Relaxed point defects in Ti3N2 (Immm)

Each is one defect in a periodic cell, named by the atoms that it adds and removes. Nearby atoms may have rearranged, and its site needn't be the most stable one. Unless it was free, the lattice is the bulk crystal's, which may come from another functional.

One N vacancy (N31Ti48), relaxed in r2SCAN:
79
Lattice="-6.0379 8.2598 0 -6.0379 -8.2598 0 6.0379 0 9.0962" pbc="T T T"
N -7.547 -4.13 1.478
N -4.528 -4.14 1.477
N -7.537 0 1.477
N -4.528 0 1.483
N -1.52 0 1.477
N -7.547 4.13 1.478
N -4.528 4.14 1.477
Ti -4.528 -6.2 1.657
Ti -7.562 -2.052 1.66
Ti -4.528 -2.064 1.665
Ti -1.495 -2.052 1.66
Ti -7.562 2.052 1.66
Ti -4.528 2.064 1.665
Ti -1.495 2.052 1.66
Ti -4.528 6.2 1.657
Ti -6.034 -4.133 2.875
Ti -3.023 -4.133 2.875
Ti -6.043 0 2.887
Ti -3.013 0 2.887
Ti -6.034 4.133 2.875
Ti -3.023 4.133 2.875
Ti -9.012 0 2.963
Ti -0.045 0 2.963
N -3.016 -6.196 3.061
N -6.036 -2.067 3.066
N -3.02 -2.067 3.066
N -0.002 -2.064 3.061
N -6.036 2.067 3.066
N -3.02 2.067 3.066
N -0.002 2.064 3.061
N -3.016 6.196 3.061
Ti -4.528 -6.179 4.532
Ti -1.509 -6.166 4.544
Ti -1.51 -2.093 4.544
Ti -1.51 2.093 4.544
Ti -4.528 6.179 4.532
Ti -1.509 6.166 4.544
Ti -4.528 -2.076 4.553
Ti -4.528 2.076 4.553
N -3.018 -6.193 6.028
N -6.032 -2.065 6.038
N -3.025 -2.065 6.038
N -0.001 -2.066 6.028
N -6.032 2.065 6.038
N -3.025 2.065 6.038
N -0.001 2.066 6.028
N -3.018 6.193 6.028
Ti -3.022 -4.128 6.21
Ti 0.003 -4.132 6.21
Ti -6.026 0 6.219
Ti -3.03 0 6.219
Ti -0.006 0 6.194
Ti 3.025 0 6.194
Ti -3.022 4.128 6.21
Ti 0.003 4.132 6.21
Ti -1.509 -6.194 7.431
Ti -1.51 -2.066 7.431
Ti 1.509 -2.061 7.42
Ti -1.51 2.066 7.431
Ti 1.509 2.061 7.42
Ti -1.509 6.194 7.431
Ti -4.528 -2.058 7.469
Ti -4.528 2.058 7.469
N -1.509 -4.13 7.612
N 1.509 -4.132 7.613
N -1.501 0 7.61
N 1.509 0 7.603
N 4.52 0 7.61
N -1.509 4.13 7.612
N 1.509 4.132 7.613
N -4.528 0 7.656
Ti -0.005 -4.115 9.091
Ti 3.024 -4.115 9.091
Ti -2.97 0 9.079
Ti 0.006 0 9.091
Ti 3.013 0 9.091
Ti 5.989 0 9.079
Ti -0.005 4.115 9.091
Ti 3.024 4.115 9.091
